Relaxed structures: amorphous SiO2/HfO2 with an oxide layer of 75% Nd and 25% Ga

Each slab has the added oxide between SiO2 below and HfO2 above. Learned potentials melted, quenched and relaxed it. DFT then relaxed only its middle, for up to 12 steps.

A slab (Ga2Hf24Nd6O108Si24), relaxed in r2SCAN:
164
Lattice="10.5 0 0 0 10.5 0 0 0 29" pbc="T T F"
O 3.003 5.303 5.128
O 2.218 7.992 5.161
O 0.328 6.162 5.361
O 0.389 10.054 5.398
O 3.007 0.001 5.691
O 3.948 2.685 5.682
Si 1.937 6.441 5.666
O 8.006 0.011 5.819
O 5.602 4.932 5.908
O 9.13 8.247 5.887
Si 1.809 9.397 5.923
Si 4.059 4.326 5.974
O 8.254 5.712 6.125
Si 9.542 6.713 6.239
Si 9.46 9.825 6.182
Si 3.913 1.186 6.4
O 5.473 0.71 6.556
Si 6.841 5.403 6.905
Si 6.946 0.243 7.062
O 2.064 6.485 7.291
O 3.537 4.511 7.454
O 1.465 8.93 7.486
O 6.519 6.773 7.729
O 9.767 10.467 7.672
O 3.166 1.264 7.846
O 10.076 6.903 7.765
O 6.835 9.361 7.932
O 7.665 1.368 8.013
O 7.048 4.171 7.961
Si 1.074 7.456 8.126
Si 9.141 1.09 8.688
Si 6.793 7.977 8.787
O 10.055 2.446 8.924
O 1.874 3.199 8.973
Si 3.234 4.061 8.972
Si 3.557 1.39 9.403
O 4.285 2.899 9.532
O 4.602 0.185 9.597
Si 7.073 4.026 9.56
O 1.329 7.339 9.694
O 8.083 7.56 9.66
Si 0.536 3.267 9.876
O 2.955 5.304 9.96
O 5.701 8.368 9.97
O 9.127 0.31 10.094
O 0.333 4.87 10.083
O 6.024 5.018 10.224
O 2.462 1.113 10.528
O 8.069 3.284 10.463
Si 1.533 5.932 10.484
Si 5.432 9.827 10.652
O 6.689 0.332 10.898
Si 8.24 7.507 11.289
Si 8.21 0.06 11.384
O 0.598 2.639 11.386
O 9.654 6.863 11.605
Si 6.022 5.364 11.866
O 8.253 9.014 11.879
Si 1.721 1.486 11.957
O 7.054 6.626 11.96
O 1.535 6.207 12.068
O 4.479 5.725 12.203
O 4.816 9.78 12.152
O 1.033 0.216 12.586
O 8.566 0.974 12.631
O 6.507 4.12 12.743
O 2.8 2.254 12.909
Si 0.152 6.608 12.887
Nd 8.907 3.312 13.033
Nd 5.082 1.731 13.391
O 3.728 7.856 13.457
O 10.044 5.336 13.689
Si 4.006 6.267 13.665
Si 4.774 9.071 13.67
O 0.191 7.899 13.858
Nd 9.968 0.074 14.221
O 6.166 8.438 14.184
O 0.001 2.317 14.379
O 7.174 2.514 14.519
O 2.755 5.705 14.494
O 5.284 5.797 14.603
O 4.405 10.34 14.614
Nd 1.939 3.507 14.942
O 4.441 3.138 14.981
Hf 6.218 3.976 15.329
Nd 9.561 7.072 15.725
O 8.505 9.387 15.688
O 7.59 5.677 15.824
Hf 6.124 7.257 15.809
O 4.206 7.692 16.088
O 0.953 5.83 16.213
Ga 2.555 6.81 16.205
O 2.068 3.325 17.247
Nd 4.333 9.922 17.166
O 6.395 3.498 17.263
O 6.441 8.533 17.331
O 2.101 8.406 17.358
O 6.333 0.684 17.542
O 2.423 0.657 17.613
O 9.856 8.632 17.625
Hf 8.015 9.956 17.623
O 9.722 0.724 17.676
O 9.553 3.598 17.685
O 2.893 5.855 17.836
O 5.922 6.023 17.765
O 9.476 6.064 17.859
Hf 0.762 4.728 18.025
Hf 7.851 4.771 18.076
Hf 0.849 9.968 18.162
Ga 4.457 5.001 18.361
Hf 2.58 2.142 19.046
O 4.344 3.323 18.958
Hf 6.122 2.004 19.075
O 4.345 8.571 19.084
Hf 9.571 2.163 19.204
Hf 6.123 7.551 19.242
Hf 2.639 7.461 19.251
Hf 9.628 7.484 19.294
O 7.909 8.653 19.308
O 0.889 3.313 19.502
O 7.763 3.339 19.457
O 7.903 0.84 19.611
O 4.376 0.941 19.593
O 0.903 6.096 19.603
O 0.858 0.831 19.691
O 7.768 6.113 19.675
O 0.932 8.639 19.667
O 4.403 6.166 19.8
O 6.115 2.019 21.347
O 9.617 2.021 21.348
O 2.619 7.266 21.334
O 6.122 7.27 21.333
O 9.625 7.267 21.331
O 2.619 2.019 21.351
O 2.622 4.737 21.534
O 6.12 4.74 21.526
O 9.621 4.739 21.532
O 2.62 9.992 21.538
O 6.119 9.993 21.542
O 9.622 9.993 21.536
Hf 0.87 0.608 21.83
Hf 4.369 0.609 21.834
Hf 7.871 0.609 21.831
Hf 0.872 5.854 21.814
Hf 4.371 5.856 21.813
Hf 7.871 5.857 21.812
Hf 2.621 3.272 22.932
Hf 6.12 3.275 22.927
Hf 9.619 3.273 22.93
Hf 2.62 8.515 22.922
Hf 6.121 8.518 22.923
Hf 9.622 8.516 22.919
O 0.866 1.974 23.304
O 4.372 1.977 23.308
O 7.868 1.979 23.303
O 0.871 4.417 23.348
O 4.372 4.421 23.348
O 7.867 4.423 23.346
O 0.87 7.218 23.29
O 4.374 7.224 23.285
O 7.873 7.224 23.285
O 0.87 9.661 23.351
O 4.367 9.664 23.357
O 7.873 9.665 23.352

A slab (Ga2Hf24Nd6O108Si24), relaxed in r2SCAN:
164
Lattice="10.5 0 0 0 10.5 0 0 0 29" pbc="T T F"
O 2.867 2.865 5.332
O 5.545 3.432 5.299
O 0.218 3.483 5.294
O 0.972 0.906 5.43
O 7.656 1.917 5.367
O 0.403 8.743 5.487
O 8.999 10.304 5.487
O 10.279 6.094 5.604
O 8.203 4.44 5.703
Si 1.363 2.436 5.821
Si 7.058 3.302 5.915
O 2.228 7.192 6.017
Si 0.024 10.211 6.008
Si 9.795 4.607 6.054
Si 7.805 0.562 6.232
Si 4.264 2.882 6.178
Si 0.621 7.326 6.227
O 6.435 10.212 6.228
O 4.045 9.175 6.477
O 4.459 1.349 6.707
Si 3.308 7.849 7.026
Si 5.028 10.358 7.01
O 4.31 6.599 7.316
O 1.403 2.57 7.442
O 4.238 3.925 7.435
O 6.815 3.069 7.486
O 0.079 10.281 7.646
O 10.083 4.404 7.666
O 8.265 0.832 7.777
O 2.075 5.135 7.847
O 0.199 7.421 7.812
Si 3.682 5.298 8.069
Si 1.043 3.939 8.242
O 2.537 8.238 8.414
O 5.268 10.115 8.589
Si 9.358 0.05 8.698
Si 1.082 8.008 9.039
Si 7.062 3.16 9.061
O 8.804 9.087 9.085
O 8.543 3.654 9.569
O 3.878 5.601 9.658
O 6.605 8.058 9.67
O 6.524 1.85 9.828
O 6.365 4.491 9.789
O 9.719 1.058 9.867
O 1.141 3.705 9.883
O 8.48 6.374 9.853
Si 5.447 9.142 9.888
O 0.828 9.309 10.011
O 0.995 6.767 10.056
Si 8.162 7.973 10.104
O 4.171 8.262 10.344
Si 7.9 4.966 10.371
Si 4.108 6.715 10.866
O 5.906 10.108 11.119
Si 6.452 1.127 11.286
Si 9.526 1.276 11.436
Si 0.841 3.741 11.494
O 8.684 8.408 11.532
Si 1.227 6.645 11.636
Si 1.081 9.585 11.609
O 10.098 2.737 11.805
O 5.345 6.34 11.755
O 7.981 1.152 11.905
O 7.81 4.683 11.937
O 2.807 6.512 11.87
O 0.408 5.27 11.985
O 2.503 10.108 12.002
O 10.437 0.149 12.207
O 5.392 1.816 12.253
Nd 5.482 4.211 12.288
O 0.746 8.085 12.32
O 2.037 3.347 12.547
Ga 9.203 7.938 13.227
Nd 4.017 0.115 13.607
O 7.626 6.991 13.689
Nd 8.752 4.962 14.134
Si 1.726 3.131 14.225
O 6.426 3.813 14.203
O 10.199 6.813 14.344
O 8.816 9.425 14.354
O 0.122 3.302 14.471
O 5.36 8.847 14.541
O 2.001 1.54 14.564
Ga 7.155 8.416 14.721
Nd 10.011 0.932 14.976
O 2.733 4.058 15.091
O 4.875 1.449 15.336
O 2.803 9.356 15.274
Hf 6.279 2.744 15.792
O 2.743 6.712 15.89
Nd 0.905 8.012 15.889
O 7.985 1.579 16.035
Hf 4.221 8.149 16.078
O 7.927 4.385 16.197
O 7.251 7.994 16.497
O 0.615 10.489 16.719
Nd 2.844 0.988 16.823
Hf 3.227 4.893 16.935
O 4.987 3.51 17.222
O 4.776 6.471 17.305
O 4.33 9.633 17.428
O 9.867 2.889 17.645
O 9.79 6.524 17.572
O 2.242 3.173 17.717
Hf 8.361 1.393 18.047
Hf 8.673 4.684 17.951
O 8.934 9.916 17.983
Hf 8.235 7.951 18.158
O 1.321 8.329 18.254
O 6.458 0.957 18.408
O 2.121 5.628 18.429
O 7.397 6.06 18.746
O 7.457 3.22 18.762
Hf 0.316 9.963 18.89
O 1.65 0.973 18.965
Hf 0.775 2.804 19.075
Hf 5.512 2.903 19.14
Hf 0.636 6.594 19.176
Hf 5.48 6.61 19.172
O 6.635 8.473 19.192
Hf 5.251 9.935 19.172
O 9.696 1.292 19.642
O 4.699 4.729 19.636
O 10.098 4.72 19.575
O 4.357 1.288 19.66
O 4.252 8.176 19.724
O 9.74 8.195 19.711
O 0.449 2.988 21.302
O 5.698 2.987 21.3
O 0.451 6.489 21.303
O 5.701 6.489 21.302
O 0.45 9.988 21.302
O 5.7 9.988 21.303
O 3.171 2.986 21.497
O 8.422 2.986 21.496
O 3.171 6.484 21.497
O 8.422 6.485 21.498
O 3.172 9.983 21.498
O 8.422 9.985 21.497
Hf 4.285 1.235 21.785
Hf 9.536 1.235 21.784
Hf 4.285 4.735 21.785
Hf 9.537 4.734 21.786
Hf 4.287 8.235 21.787
Hf 9.536 8.236 21.786
Hf 1.7 2.984 22.886
Hf 6.949 2.984 22.886
Hf 1.7 6.483 22.888
Hf 6.95 6.483 22.887
Hf 1.7 9.982 22.887
Hf 6.95 9.983 22.886
O 0.404 1.237 23.259
O 2.845 1.233 23.308
O 5.653 1.239 23.258
O 8.095 1.233 23.308
O 0.404 4.737 23.26
O 2.846 4.734 23.311
O 5.654 4.737 23.258
O 8.096 4.733 23.31
O 0.403 8.239 23.262
O 2.845 8.231 23.31
O 5.653 8.238 23.261
O 8.095 8.233 23.309

A slab (Ga2Hf24Nd6O108Si24), relaxed in r2SCAN:
164
Lattice="10.5 0 0 0 10.5 0 0 0 29" pbc="T T F"
O 1.528 5.65 5.133
O 10.086 7.745 5.232
O 2.357 2.89 5.334
O 7.409 8.107 5.32
O 4.692 8.739 5.273
O 2.846 0.21 5.381
O 0.362 1.265 5.408
O 3.949 4.829 5.757
Si 0.961 7.053 5.814
O 2.122 8.178 5.752
O 8.904 10.155 5.801
Si 1.901 1.433 5.896
Si 2.369 4.428 5.887
O 8.444 2.309 6.033
O 6.804 4.389 6.046
Si 8.849 8.543 5.953
Si 3.306 9.261 5.98
Si 5.981 8.136 6.084
Si 9.491 1.085 6.253
Si 5.364 5.053 6.527
O 5.612 6.641 6.567
Si 8.04 3.655 6.857
O 9.398 4.539 7.108
O 1.598 4.3 7.343
O 0.579 6.617 7.331
O 6.166 9.104 7.391
O 1.927 1.31 7.529
O 8.875 8.168 7.527
O 3.611 9.394 7.579
O 9.86 1.13 7.84
Si 0.256 5.11 7.846
O 5.057 4.369 7.958
O 7.438 3.297 8.334
Si 4.966 9.235 8.47
Si 0.757 1.27 8.645
Si 5.939 3.364 8.86
Si 9 8.37 9.108
O 5.262 0.089 9.235
O 0.054 5.289 9.406
O 4.644 7.882 9.364
O 0.056 8.523 9.549
O 8.236 9.747 9.522
O 0.738 2.607 9.581
O 1.257 0.177 9.654
O 5.59 2.448 10.046
O 8.431 7.136 10.012
O 2.402 6.239 10.196
Si 3.548 7.402 10.526
Si 1.091 9.345 10.473
O 2.531 8.696 10.63
Si 5.335 0.826 10.669
Si 0.917 5.751 10.715
Si 1.52 2.956 11.017
O 3.072 3.004 11.068
Si 8.153 10.17 11.095
O 6.738 0.374 11.368
O 9.25 0.777 11.512
O 0.064 6.884 11.549
O 4.147 0.624 11.623
O 0.919 4.401 11.6
Si 8.92 7.228 11.604
O 8.53 8.813 11.926
O 4.18 7.274 11.958
O 0.77 9.749 12.043
O 0.993 1.889 12.172
Si 0.006 0.671 12.547
O 8.256 6.252 12.65
Nd 2.844 8.688 13.207
Nd 3.605 2.139 13.402
O 3.35 4.34 13.965
O 10.118 0.548 14.082
O 3.888 10.313 14.14
Si 8.174 6.457 14.348
O 2.001 7.204 14.627
O 8.706 7.997 14.598
O 6.649 6.266 14.746
O 1.777 2.078 14.789
Nd 1.175 4.324 14.786
O 9.46 5.623 15.002
O 7.274 1.812 15.168
Nd 7.808 10.078 15.257
Nd 4.446 5.688 15.374
O 4.689 1.87 15.634
Ga 4.155 0.103 15.934
Nd 0.168 7.562 15.882
Hf 0.593 1.061 15.977
Si 6.143 2.466 16.083
O 5.844 4.067 16.232
O 5.77 9.61 16.194
O 9.797 9.854 16.341
O 2.284 10.242 16.356
O 10.295 2.934 16.487
O 2.399 4.893 16.521
O 6.49 2.294 17.714
O 0.215 6.007 17.742
O 4.524 5.764 17.907
O 7.852 8.169 17.89
O 7.752 0.165 17.986
O 4.273 0.379 18.013
Hf 9.709 4.294 17.964
O 4.109 8.424 18.016
O 0.766 8.495 18.047
O 0.631 0.625 18.084
O 7.791 5.118 18.127
Hf 6.016 9.398 18.212
Ga 2.581 4.508 18.262
Hf 5.87 4.269 18.379
Hf 9.429 9.527 18.397
Hf 2.483 9.665 18.389
O 3.914 3.289 18.627
O 1.071 3.525 18.835
O 9.193 2.772 19.247
Hf 7.577 1.594 19.471
Hf 7.8 6.758 19.469
Hf 0.702 6.974 19.53
Hf 4.224 7.003 19.498
Hf 4.408 1.644 19.57
Hf 0.507 1.813 19.628
O 6.045 7.989 19.666
O 2.479 5.626 19.806
O 9.468 8.057 19.831
O 5.98 0.225 19.948
O 2.475 0.655 19.931
O 2.447 8.187 19.867
O 9.428 0.347 20.021
O 6.068 2.864 19.995
O 9.569 5.507 19.99
O 5.989 5.551 20.019
O 4.23 6.709 21.648
O 7.729 6.711 21.65
O 0.728 1.46 21.651
O 4.229 1.458 21.653
O 7.731 1.461 21.652
O 0.731 6.708 21.65
O 0.734 4.182 21.847
O 4.232 4.182 21.847
O 7.732 4.184 21.846
O 0.736 9.433 21.848
O 4.232 9.432 21.848
O 7.732 9.434 21.847
Hf 2.485 0.047 22.138
Hf 5.982 0.047 22.137
Hf 9.484 0.047 22.135
Hf 2.483 5.297 22.134
Hf 5.982 5.297 22.134
Hf 9.483 5.297 22.133
Hf 0.732 2.71 23.235
Hf 4.232 2.712 23.237
Hf 7.733 2.712 23.235
Hf 0.733 7.96 23.235
Hf 4.232 7.959 23.235
Hf 7.731 7.961 23.234
O 2.48 1.419 23.607
O 5.982 1.419 23.607
O 9.482 1.415 23.608
O 2.484 6.668 23.604
O 5.98 6.668 23.605
O 9.481 6.665 23.605
O 2.483 3.86 23.664
O 5.983 3.859 23.662
O 9.482 3.856 23.658
O 2.483 9.109 23.666
O 5.982 9.108 23.663
O 9.483 9.105 23.658

A slab (Ga2Hf24Nd6O108Si24), relaxed in r2SCAN:
164
Lattice="10.5 0 0 0 10.5 0 0 0 29" pbc="T T F"
O 2.196 9.582 5.048
O 3.457 1.497 5.187
O 4.907 9.695 5.206
O 2.229 6.995 5.332
O 3.56 4.339 5.43
O 10.252 8.343 5.563
Si 3.481 10.419 5.618
Si 1.383 8.343 5.766
O 7.583 8.795 5.818
Si 3.714 2.834 6.117
Si 2.72 5.62 6.096
O 10.402 2.577 6.327
Si 6.082 9.27 6.282
O 9.355 0.16 6.403
O 1.267 4.969 6.417
Si 9.071 9.065 6.474
O 5.261 2.635 6.637
O 6.335 0.138 7.098
Si 0.986 3.529 7.091
O 5.471 8.047 7.146
Si 9.438 1.567 7.183
O 2.467 2.821 7.214
O 7.912 2.169 7.336
O 3.667 6.087 7.343
O 3.37 10.364 7.258
O 1.453 8.596 7.372
Si 6.341 1.71 7.453
O 9.073 8.654 8.062
Si 4.519 7.212 8.155
Si 2.511 9.425 8.276
O 0.241 3.894 8.464
O 10.253 1.353 8.577
O 9.43 6.233 8.803
O 3.45 8.221 8.866
O 5.921 1.932 9.009
O 5.318 6.418 9.336
Si 9.011 7.684 9.324
O 1.673 10.203 9.42
Si 10.277 5.013 9.498
O 7.469 7.74 9.756
Si 0.415 0.668 9.861
O 1.036 5.664 10.245
O 5.216 10.274 10.311
Si 5.263 1.42 10.388
Si 6.368 6.835 10.497
O 9.658 0.082 10.636
O 3.711 1.873 10.551
O 9.247 4.281 10.571
O 9.844 7.965 10.728
O 1.075 1.86 10.799
O 7.076 5.617 11.305
Si 2.486 1.869 11.605
Ga 0.659 6.707 11.649
O 5.686 7.87 11.551
Si 5.838 9.511 11.59
O 6.114 1.885 11.685
O 7.408 9.936 11.688
Si 8.465 4.939 11.856
Ga 9.023 9.102 12.042
Nd 8.459 1.554 12.13
O 2.724 3.241 12.482
O 9.487 6.047 12.527
O 1.591 7.995 12.576
O 2.502 0.646 12.671
O 8.274 3.779 12.94
O 1.393 5.453 13.029
O 5.125 9.884 12.976
O 10.018 10.25 13.092
O 8.221 8.119 13.51
Si 1.855 4.002 13.633
Hf 1.341 9.829 13.704
Nd 5.026 1.569 14
O 4.479 6.614 14.098
Hf 2.576 6.898 14.176
O 0.896 2.83 14.281
O 7.76 1.441 14.354
Nd 6.008 8.327 14.443
Hf 9.415 6.815 14.479
O 2.633 4.651 14.908
O 2.759 8.817 14.864
O 5.895 3.468 15.025
O 7.578 5.922 15.017
O 0.366 8.057 14.967
O 3.273 1.968 15.329
Nd 8.119 3.552 15.384
O 1.122 0.426 15.45
Si 1.687 1.947 15.511
O 5.973 10.476 15.506
O 10.181 5.18 15.568
Si 7.425 0.632 15.758
O 8.532 9.937 15.831
Nd 4.704 5.072 15.928
O 2.476 6.674 16.217
Si 7.362 6.406 16.57
O 5.95 7.14 16.591
O 8.649 7.459 16.625
Hf 1.641 8.492 16.729
O 1.393 2.827 16.874
Hf 1.197 5.099 16.873
O 7.538 1.723 16.953
Si 8.813 9.056 17.138
O 7.319 5.021 17.423
O 10.31 9.361 17.691
O 3.372 4.538 17.835
O 0.662 6.958 17.805
O 3.112 9.195 17.766
O 7.528 9.254 18.097
Hf 2.707 2.539 18.566
O 0.319 4.595 18.592
O 4.3 1.362 18.858
O 1.734 0.921 19.154
O 9.241 1.09 19.346
Nd 7.171 1.532 19.452
Hf 3.51 10.08 19.47
Hf 7.184 4.95 19.57
Hf 0.227 6.188 19.632
O 5.683 6.483 19.559
O 8.495 6.512 19.564
Hf 0.074 10.284 19.625
Hf 3.79 5.363 19.713
Hf 7.102 8.11 19.671
O 2.175 6.395 19.928
O 5.484 3.849 20.042
O 8.428 3.556 20.063
O 2.439 3.677 20.108
O 5.401 9.2 20.058
O 8.966 8.945 20.194
O 1.82 9.108 20.168
O 0.16 5.101 21.75
O 7.162 5.102 21.75
O 0.16 10.349 21.732
O 3.657 10.348 21.731
O 7.159 10.349 21.733
O 3.659 5.1 21.751
O 0.162 2.578 21.941
O 3.664 2.575 21.94
O 7.163 2.578 21.942
O 0.16 7.823 21.933
O 3.661 7.823 21.934
O 7.161 7.823 21.933
Hf 1.913 3.692 22.236
Hf 5.412 3.692 22.237
Hf 8.912 3.694 22.236
Hf 1.911 8.94 22.216
Hf 5.412 8.94 22.216
Hf 8.912 8.939 22.216
Hf 0.162 1.103 23.319
Hf 3.662 1.102 23.319
Hf 7.163 1.103 23.32
Hf 0.161 6.359 23.329
Hf 3.661 6.36 23.33
Hf 7.161 6.36 23.331
O 1.909 5.068 23.705
O 5.411 5.068 23.704
O 8.91 5.068 23.705
O 1.91 7.509 23.749
O 1.912 10.315 23.684
O 5.41 10.314 23.683
O 8.914 10.312 23.684
O 1.913 2.253 23.756
O 5.414 2.252 23.758
O 8.912 2.252 23.758
O 5.411 7.51 23.751
O 8.911 7.509 23.751

A slab (Ga2Hf24Nd6O108Si24), relaxed in r2SCAN:
164
Lattice="10.5 0 0 0 10.5 0 0 0 29" pbc="T T F"
O 2.8 1.732 5.148
O 3.78 4.45 5.242
O 2.109 9.531 5.381
O 5.702 6.305 5.497
O 2.849 6.98 5.573
Si 3.501 2.99 5.931
Si 4.111 5.93 5.892
O 8.087 7.658 5.967
Si 2.239 0.499 6.079
Si 1.842 8.138 6.222
O 0.204 7.961 6.279
O 4.866 2.257 6.421
O 8.111 5.045 6.369
Si 7.133 6.383 6.369
O 0.777 1.049 6.506
O 9.102 10.183 6.484
Si 9.228 8.556 6.736
O 8.94 2.442 6.794
Si 9.775 1.052 7.093
O 2.535 3.349 7.195
O 3.264 0.193 7.36
Si 8.142 3.76 7.394
O 4.159 5.885 7.516
O 6.579 3.515 7.672
O 2.259 8.384 7.791
Si 5.511 2.351 7.895
O 6.653 6.576 7.911
O 4.837 8.443 7.925
O 8.918 8.432 8.327
Si 3.508 9.333 8.254
Si 5.133 6.892 8.359
O 6.283 1.079 8.541
O 9.939 0.973 8.713
Si 2.794 3.078 8.764
O 8.663 4.085 8.905
O 4.367 2.756 8.964
O 1.317 6.376 9.101
O 1.692 2.049 9.315
Nd 9.721 5.861 9.644
O 4.982 6.39 9.835
O 3.458 9.738 9.8
O 2.644 4.288 9.861
Si 0.261 1.62 9.953
Si 8.582 8.651 9.97
Si 6.708 0.771 10.078
O 7.621 9.932 10.085
Si 2.092 5.723 10.303
O 7.477 2.109 10.543
O 7.819 7.168 10.467
O 10.042 2.981 10.66
O 9.839 8.659 10.915
O 5.439 0.461 11.028
Si 4.338 9.788 11.171
O 0.537 0.797 11.274
Si 8.501 3.094 11.294
O 3.132 6.552 11.345
O 5.19 8.421 11.295
O 8.166 4.719 11.358
Si 4.776 6.873 11.37
O 0.872 5.509 11.456
Si 7.501 6.173 11.802
O 3.783 2.413 12.112
O 5.931 6.025 12.123
O 3.311 9.736 12.401
Nd 1.676 2.792 12.578
O 8.545 2.495 12.776
Ga 1.755 6.284 12.917
O 8.387 6.691 13.007
Nd 0.057 9.777 12.978
O 1.713 8.01 13.402
Si 4.562 2.297 13.495
O 2.664 4.907 13.469
O 5.925 3.105 13.709
Si 3.207 8.732 13.706
O 4.31 7.591 13.783
O 1.573 0.871 13.862
O 4.561 0.809 14.149
Si 9.083 2.18 14.272
O 10.389 3.17 14.319
O 9.302 0.596 14.47
Si 8.462 7.283 14.56
O 9.88 8.054 14.619
O 3.404 2.929 14.654
O 7.247 8.269 14.834
O 2.894 9.371 15.166
Hf 2.913 1 15.321
O 8.126 2.56 15.534
Hf 3.286 4.943 15.473
O 5.254 5.284 15.464
O 8.41 5.968 15.543
Hf 6.318 3.528 15.648
O 1.226 5.39 15.556
Ga 0.504 3.731 15.96
Nd 5.47 7.66 16.041
Nd 1.051 7.679 16.234
O 1.437 2.168 16.427
O 5.205 2.194 16.474
O 3.246 6.805 16.499
Nd 8.458 0.412 16.976
O 0.079 9.729 17.337
O 6.351 9.759 17.323
O 3.189 0.473 17.371
O 10.03 4.303 17.397
O 6.889 4.381 17.448
O 3.164 4.457 17.479
Hf 8.464 5.761 17.521
O 9.842 7.148 17.886
O 7.15 7.174 17.899
Hf 5.153 0.79 18.011
Hf 1.243 0.785 18.074
O 9.889 1.723 18.3
O 7.077 1.714 18.404
Hf 3.266 6.465 18.538
O 4.773 7.648 18.547
O 1.702 7.613 18.612
Hf 10.396 8.62 19.149
Hf 6.509 8.651 19.117
Hf 3.187 3.47 19.221
Hf 6.543 3.454 19.16
Hf 10.358 3.465 19.18
O 4.784 2.306 19.3
O 1.599 2.281 19.362
O 8.47 9.466 19.357
O 8.474 4.517 19.551
O 1.538 4.823 19.626
O 4.78 4.874 19.614
O 1.236 10.079 19.663
O 5.167 10.109 19.652
O 3.196 3.523 21.278
O 6.696 3.522 21.28
O 10.195 3.524 21.281
O 3.196 8.772 21.278
O 6.695 8.773 21.279
O 10.194 8.774 21.277
O 3.196 0.799 21.474
O 6.696 0.8 21.476
O 10.195 0.8 21.475
O 6.697 6.049 21.475
O 3.196 6.05 21.476
O 10.197 6.052 21.472
Hf 1.445 4.938 21.763
Hf 4.946 4.938 21.763
Hf 8.446 4.937 21.763
Hf 1.445 10.188 21.76
Hf 4.946 10.187 21.763
Hf 8.444 10.188 21.762
Hf 3.196 2.273 22.861
Hf 6.696 2.275 22.863
Hf 10.196 2.273 22.863
Hf 3.196 7.523 22.863
Hf 6.697 7.522 22.862
Hf 10.196 7.522 22.861
O 1.449 3.568 23.235
O 4.942 3.568 23.236
O 8.443 3.569 23.238
O 1.444 8.818 23.234
O 4.945 8.817 23.236
O 8.444 8.818 23.235
O 1.445 1.127 23.286
O 4.946 1.127 23.287
O 8.446 1.129 23.288
O 1.445 6.377 23.288
O 4.947 6.377 23.288
O 8.448 6.377 23.288

A slab (Ga2Hf24Nd6O108Si24), relaxed in r2SCAN:
164
Lattice="10.5 0 0 0 10.5 0 0 0 30" pbc="T T F"
O 2.996 5.014 5.408
O 5.246 6.572 5.748
O 5.366 3.873 5.809
Si 4.455 5.193 6.111
O 7.318 8.254 6.343
O 0.257 4.085 6.372
O 7.016 1.911 6.547
Si 1.819 4.564 6.475
O 10.146 8.079 6.697
Si 5.887 7.631 6.833
O 3.101 0.407 6.929
O 2.465 3.141 6.996
Si 5.922 2.995 7.069
O 1.563 6.036 7.139
O 4.772 8.794 7.086
Si 8.675 8.676 7.181
O 8.685 10.321 7.23
O 2.119 8.527 7.515
Si 8.118 1.306 7.581
Si 0.922 7.451 7.578
Si 3.167 1.871 7.677
O 9.255 2.443 7.692
Si 3.418 9.474 7.662
O 4.739 2.2 7.825
Si 10.026 3.853 7.825
O 4.248 5.209 7.769
O 6.521 4.073 8.16
O 9.201 5.213 8.226
O 6.17 6.789 8.207
O 8.483 7.932 8.606
Si 5.619 5.339 8.679
O 7.323 1.287 8.996
O 0.644 3.569 8.979
O 2.486 1.594 9.132
Si 9.276 6.598 9.125
O 0.328 7.123 9.071
O 3.622 9.763 9.264
Si 2.658 0.27 10.065
O 5.663 5.495 10.244
O 8.369 6.18 10.437
Si 7.873 1.823 10.508
O 9.316 2.591 10.532
O 1.364 9.918 10.459
Si 0.269 3.4 10.578
Si 6.876 6.187 11.181
O 3.519 0.855 11.316
O 1.539 2.65 11.275
O 6.683 2.597 11.303
O 0.054 4.777 11.363
O 8.144 0.507 11.458
O 4.249 3.458 11.466
O 6.541 7.678 11.571
Ga 0.729 8.754 11.653
Si 3.051 2.393 11.805
O 0.951 7.094 12.081
Si 5.749 3.649 12.178
O 6.649 5.006 12.328
Nd 5.697 9.527 12.462
Si 0.413 5.666 12.72
O 10.304 9.871 12.651
Si 9.018 0.27 12.823
O 3.007 2.154 13.369
O 1.452 4.916 13.645
O 9.533 5.921 13.571
O 9.36 1.58 13.718
O 7.942 9.826 13.677
O 5.41 3.264 13.757
O 4.837 8.404 13.891
Si 4.194 2.369 14.464
O 4.856 0.902 14.738
Si 9.088 6.337 15.098
O 9.365 7.962 15.149
Si 8.509 9.293 15.16
O 7.51 6.087 15.326
Si 9.279 1.557 15.397
O 7.707 1.818 15.735
O 3.239 2.863 15.661
O 9.531 10.441 15.712
Nd 5.415 7.485 15.844
Nd 1.69 4.593 15.878
O 2.925 6.503 15.887
O 7.194 9.269 16.059
O 10.303 2.454 16.227
O 9.984 5.632 16.255
Hf 6.106 0.575 16.409
Nd 7.02 4.103 16.541
O 1.495 9.268 16.529
Nd 2.668 0.62 16.558
O 4.626 9.644 16.807
O 5.387 2.345 16.933
O 5.291 5.509 16.874
Ga 2.243 7.707 16.97
O 1.068 0.935 18.247
Nd 10.183 9.377 18.184
O 0.887 4.148 18.319
O 0.963 7.244 18.252
O 8.861 0.835 18.442
O 8.748 4.081 18.377
O 6.192 0.47 18.462
O 8.801 7.416 18.465
O 6.009 7.644 18.483
O 3.489 7.671 18.475
O 3.626 4.065 18.646
O 3.629 0.673 18.662
Hf 10.18 2.41 18.684
O 6.155 4.071 18.702
Hf 10.065 5.801 18.712
Hf 4.953 5.798 18.847
Hf 4.892 9.328 18.939
Hf 4.935 2.401 18.969
Hf 7.525 7.633 20.026
O 1.173 9.355 19.972
Hf 7.631 0.555 20.054
Hf 2.174 0.652 20.091
Hf 2.202 4.13 20.067
Hf 7.576 4.079 20.135
Hf 2.166 7.564 20.097
O 6.411 2.259 20.336
O 1.055 2.405 20.255
O 1.03 5.837 20.278
O 6.41 5.888 20.296
O 6.378 9.357 20.328
O 8.883 9.368 20.45
O 8.955 2.417 20.473
O 8.928 5.756 20.476
O 3.597 5.91 20.491
O 3.626 9.33 20.541
O 3.595 2.357 20.568
O 2.493 0.617 22.191
O 7.743 0.617 22.18
O 2.494 4.096 22.189
O 7.744 4.095 22.181
O 2.506 7.606 22.186
O 7.757 7.606 22.176
O 5.021 0.608 22.385
O 10.274 0.608 22.386
O 5.023 4.101 22.385
O 10.274 4.101 22.387
O 5.032 7.605 22.373
O 10.284 7.604 22.377
Hf 3.905 2.355 22.677
Hf 9.157 2.354 22.67
Hf 3.918 5.854 22.667
Hf 9.17 5.852 22.663
Hf 3.917 9.355 22.669
Hf 9.17 9.355 22.661
Hf 1.247 0.605 23.777
Hf 6.5 0.606 23.769
Hf 1.249 4.101 23.776
Hf 6.5 4.101 23.769
Hf 1.255 7.603 23.77
Hf 6.507 7.604 23.761
O 7.794 2.356 24.149
O 2.551 5.853 24.14
O 7.802 5.853 24.132
O 2.551 9.357 24.141
O 7.802 9.357 24.13
O 0.1 2.354 24.199
O 2.543 2.357 24.158
O 5.352 2.356 24.198
O 0.11 5.857 24.194
O 5.362 5.859 24.19
O 0.11 9.351 24.193
O 5.363 9.352 24.191
